Relaxed crystal structures

ReFeNi2 (Pmmm), relaxed in r2SCAN:
{"group": "Pmmm", "cell": {"a": 2.534, "b": 3.705, "c": 5.1}, "sites": [["Re", "1a", 0, 0, 0], ["Fe", "1c", 0, 0, 0.5], ["Ni", "2t", 0.5, 0.5, 0.2501]]}

ReFeNi2 (Cmcm), relaxed in r2SCAN:
{"group": "Cmcm", "cell": {"a": 5.028, "b": 9.011, "c": 4.12}, "sites": [["Re", "4c", 0, 0.3283, 0.25], ["Fe", "4c", 0, 0.8346, 0.25], ["Ni", "8g", 0.2503, 0.0782, 0.25]]}

ReFeNi2 (P4/mmm), relaxed in r2SCAN:
{"group": "P4/mmm", "cell": {"a": 3.558, "c": 3.718}, "sites": [["Re", "1a", 0, 0, 0], ["Fe", "1c", 0.5, 0.5, 0], ["Ni", "2e", 0, 0.5, 0.5]]}

ReFeNi2 (Pmma), relaxed in r2SCAN:
{"group": "Pmma", "cell": {"a": 4.159, "b": 5.061, "c": 4.493}, "sites": [["Re", "2e", 0.25, 0, 0.17], ["Fe", "2f", 0.25, 0.5, 0.165], ["Ni", "4k", 0.25, 0.2542, 0.6579]]}

ReFeNi2 (C2/m), relaxed in r2SCAN:
{"group": "C2/m", "cell": {"a": 9.017, "b": 5.218, "c": 37.112, "beta": 89.77}, "sites": [["Ni", "4i", 0.1662, 0, 0.0301], ["Re", "4i", 0.6667, 0, 0.0293], ["Re", "8j", 0.4162, 0.2504, 0.0293], ["Ni", "4i", 0.8319, 0, 0.0893], ["Re", "4i", 0.3317, 0, 0.0898], ["Re", "8j", 0.0823, 0.2494, 0.0896], ["Ni", "4i", 0.1629, 0, 0.1495], ["Re", "4i", 0.6636, 0, 0.1482], ["Re", "8j", 0.4148, 0.2492, 0.1478], ["Fe", "4i", 0.3236, 0, 0.2058], ["Ni", "4i", 0.8268, 0, 0.2061], ["Ni", "8j", 0.5777, 0.2464, 0.2051], ["Fe", "4i", -0.0048, 0, 0.2588], ["Ni", "4i", 0.4947, 0, 0.2582], ["Ni", "8j", 0.2438, 0.2499, 0.259], ["Fe", "4i", 0.6578, 0, 0.3121], ["Ni", "4i", 0.1619, 0, 0.312], ["Ni", "8j", 0.9098, 0.2512, 0.312], ["Fe", "4i", 0.3263, 0, 0.3657], ["Fe", "4i", 0.8293, 0, 0.3664], ["Ni", "8j", 0.5791, 0.2516, 0.3652], ["Fe", "4i", -0.0029, 0, 0.4195], ["Fe", "4i", 0.4982, 0, 0.4191], ["Ni", "8j", 0.2469, 0.2494, 0.4194], ["Fe", "4i", 0.6637, 0, 0.4729], ["Fe", "4i", 0.1648, 0, 0.4732], ["Ni", "8j", 0.9145, 0.2502, 0.4732]]}

ReFeNi2 (P-1), relaxed in r2SCAN:
{"group": "P-1", "cell": {"a": 4.475, "b": 5.166, "c": 41.455, "alpha": 88.2, "beta": 90.74, "gamma": 89.98}, "sites": [["Re", "2i", 0.0881, 0.1165, 0.0257], ["Re", "2i", 0.5881, 0.3704, 0.0257], ["Ni", "2i", 0.0772, 0.6165, 0.0257], ["Ni", "2i", 0.5772, 0.8704, 0.0257], ["Re", "2i", 0.9245, 0.8576, 0.0772], ["Re", "2i", 0.4245, 0.6038, 0.0772], ["Ni", "2i", 0.9355, 0.3578, 0.0771], ["Ni", "2i", 0.4355, 0.1036, 0.0771], ["Re", "2i", 0.1007, 0.0907, 0.1285], ["Re", "2i", 0.6007, 0.3447, 0.1285], ["Ni", "2i", 0.0897, 0.5907, 0.1287], ["Ni", "2i", 0.5894, 0.8449, 0.1286], ["Re", "2i", 0.9371, 0.8323, 0.18], ["Re", "2i", 0.4374, 0.5782, 0.18], ["Ni", "2i", 0.9476, 0.3325, 0.1801], ["Ni", "2i", 0.4464, 0.0774, 0.1803], ["Re", "2i", 0.1177, 0.0627, 0.231], ["Re", "2i", 0.6161, 0.3175, 0.2306], ["Ni", "2i", 0.1098, 0.5707, 0.2321], ["Ni", "2i", 0.6122, 0.8112, 0.2323], ["Fe", "2i", 0.4576, 0.0524, 0.2831], ["Fe", "2i", 0.4476, 0.5537, 0.2816], ["Ni", "2i", 0.9599, 0.3099, 0.2817], ["Ni", "2i", 0.9558, 0.8045, 0.2809], ["Fe", "2i", 0.8047, 0.0428, 0.3302], ["Fe", "2i", 0.8012, 0.5416, 0.3306], ["Ni", "2i", 0.303, 0.2924, 0.3305], ["Ni", "2i", 0.2987, 0.791, 0.3303], ["Fe", "2i", 0.1401, 0.0298, 0.3789], ["Fe", "2i", 0.1382, 0.5291, 0.3787], ["Ni", "2i", 0.6399, 0.2792, 0.379], ["Ni", "2i", 0.639, 0.7803, 0.3788], ["Fe", "2i", 0.4843, 0.0181, 0.4274], ["Fe", "2i", 0.4845, 0.5181, 0.4273], ["Ni", "2i", 0.9845, 0.268, 0.4274], ["Ni", "2i", 0.9842, 0.7678, 0.4273], ["Fe", "2i", 0.8293, 0.006, 0.4758], ["Fe", "2i", 0.8296, 0.5058, 0.4759], ["Ni", "2i", 0.3292, 0.2561, 0.4758], ["Ni", "2i", 0.3292, 0.7559, 0.4757]]}

ReFeNi2 (P-1), relaxed in r2SCAN:
{"group": "P-1", "cell": {"a": 4.889, "b": 4.88, "c": 46.072, "alpha": 90.25, "beta": 90.85, "gamma": 120.09}, "sites": [["Re", "2i", 0.3414, 0.0044, 0.0242], ["Re", "2i", -0.0004, 0.3307, 0.0228], ["Re", "2i", 0.6726, 0.6758, 0.0229], ["Ni", "2i", 0.6827, 0.0111, 0.0691], ["Re", "2i", 0.0173, 0.6757, 0.0704], ["Re", "2i", 0.3494, 0.3478, 0.0705], ["Re", "2i", 0.3651, 0.0185, 0.116], ["Re", "2i", 0.0167, 0.3419, 0.1165], ["Re", "2i", 0.693, 0.6884, 0.1159], ["Ni", "2i", 0.6831, 0.0027, 0.1612], ["Re", "2i", 0.035, 0.6993, 0.1607], ["Re", "2i", 0.371, 0.366, 0.1607], ["Fe", "2i", 0.2767, 0.6293, 0.2085], ["Ni", "2i", 0.7577, 0.6291, 0.2081], ["Ni", "2i", 0.2627, 0.1106, 0.2087], ["Ni", "2i", 0.7838, 0.1441, 0.2099], ["Fe", "2i", 0.6114, 0.2983, 0.2526], ["Ni", "2i", 0.1178, 0.299, 0.2536], ["Ni", "2i", 0.6152, 0.8009, 0.2535], ["Ni", "2i", 0.1105, 0.7935, 0.2533], ["Fe", "2i", -0.0429, -0.0293, 0.2979], ["Ni", "2i", 0.4561, -0.0293, 0.2975], ["Ni", "2i", -0.0441, 0.4697, 0.2977], ["Ni", "2i", 0.4574, 0.4711, 0.2978], ["Fe", "2i", 0.3009, 0.647, 0.3421], ["Ni", "2i", 0.7993, 0.6433, 0.3422], ["Ni", "2i", 0.3009, 0.1453, 0.3422], ["Ni", "2i", 0.7995, 0.1452, 0.3422], ["Fe", "2i", 0.6429, 0.318, 0.387], ["Fe", "2i", 0.1416, 0.3152, 0.388], ["Ni", "2i", 0.6424, 0.8147, 0.3867], ["Ni", "2i", 0.1402, 0.8149, 0.3867], ["Fe", "2i", -0.0163, -0.0134, 0.4325], ["Fe", "2i", 0.4828, -0.0151, 0.4322], ["Ni", "2i", -0.0169, 0.487, 0.4322], ["Ni", "2i", 0.4846, 0.487, 0.4322], ["Fe", "2i", 0.3285, 0.6634, 0.4773], ["Fe", "2i", 0.8282, 0.6627, 0.4776], ["Ni", "2i", 0.3286, 0.1631, 0.4774], ["Ni", "2i", 0.8281, 0.1631, 0.4774]]}

ReFeNi2 (Pmmn), relaxed in r2SCAN:
{"group": "Pmmn", "origin": 2, "cell": {"a": 4.18, "b": 2.619, "c": 8.847}, "sites": [["Re", "2a", 0.25, 0.25, 0.0521], ["Ni", "2b", 0.25, 0.75, 0.2979], ["Fe", "2a", 0.25, 0.25, 0.5397], ["Ni", "2b", 0.25, 0.75, 0.7768]]}

ReFeNi2 (C2/m), relaxed in r2SCAN:
{"group": "C2/m", "cell": {"a": 8.999, "b": 5.223, "c": 41.183, "beta": 90.47}, "sites": [["Ni", "4i", 0.1679, 0, 0.0268], ["Re", "4i", 0.6681, 0, 0.0271], ["Re", "8j", 0.4177, 0.2506, 0.0266], ["Ni", "4i", 0.8353, 0, 0.0807], ["Re", "4i", 0.3365, 0, 0.0804], ["Re", "8j", 0.0869, 0.249, 0.0805], ["Ni", "4i", 0.1676, 0, 0.1339], ["Re", "4i", 0.6664, 0, 0.1345], ["Re", "8j", 0.4188, 0.2529, 0.1338], ["Re", "4i", 0.3359, 0, 0.1842], ["Ni", "4i", 0.8379, 0, 0.1865], ["Ni", "8j", 0.5851, 0.2588, 0.1853], ["Fe", "4i", 0.6684, 0, 0.2338], ["Ni", "4i", 0.1707, 0, 0.2339], ["Ni", "8j", 0.9203, 0.2512, 0.2342], ["Fe", "4i", 0.0069, 0, 0.2825], ["Ni", "4i", 0.5038, 0, 0.282], ["Ni", "8j", 0.2558, 0.2488, 0.282], ["Fe", "4i", 0.34, 0, 0.3304], ["Fe", "4i", 0.8372, 0, 0.331], ["Ni", "8j", 0.5874, 0.2485, 0.33], ["Fe", "4i", 0.6691, 0, 0.379], ["Fe", "4i", 0.168, 0, 0.3787], ["Ni", "8j", 0.9196, 0.2506, 0.3788], ["Fe", "4i", 0.0041, 0, 0.4271], ["Fe", "4i", 0.5026, 0, 0.4275], ["Ni", "8j", 0.2532, 0.25, 0.4273], ["Fe", "4i", 0.335, 0, 0.4758], ["Fe", "4i", 0.8348, 0, 0.4757], ["Ni", "8j", 0.5847, 0.2503, 0.4758]]}

ReFeNi2 (Pmma), relaxed in r2SCAN:
{"group": "Pmma", "cell": {"a": 4.183, "b": 40.994, "c": 4.404}, "sites": [["Re", "4k", 0.25, 0.0327, 0.1789], ["Re", "4k", 0.25, 0.1273, 0.6794], ["Re", "4k", 0.25, 0.1928, 0.6785], ["Re", "4k", 0.25, 0.2868, 0.1765], ["Fe", "2e", 0.25, 0, 0.6792], ["Fe", "2f", 0.25, 0.5, 0.6826], ["Fe", "4k", 0.25, 0.1602, 0.1792], ["Fe", "4k", 0.25, 0.3783, 0.6944], ["Fe", "4k", 0.25, 0.4402, 0.688], ["Ni", "4k", 0.25, 0.065, 0.6662], ["Ni", "4k", 0.25, 0.0951, 0.1665], ["Ni", "4k", 0.25, 0.2254, 0.1668], ["Ni", "4k", 0.25, 0.2552, 0.6656], ["Ni", "4k", 0.25, 0.3182, 0.6673], ["Ni", "4k", 0.25, 0.3481, 0.1777], ["Ni", "4k", 0.25, 0.4092, 0.1802], ["Ni", "4k", 0.25, 0.4698, 0.1769]]}
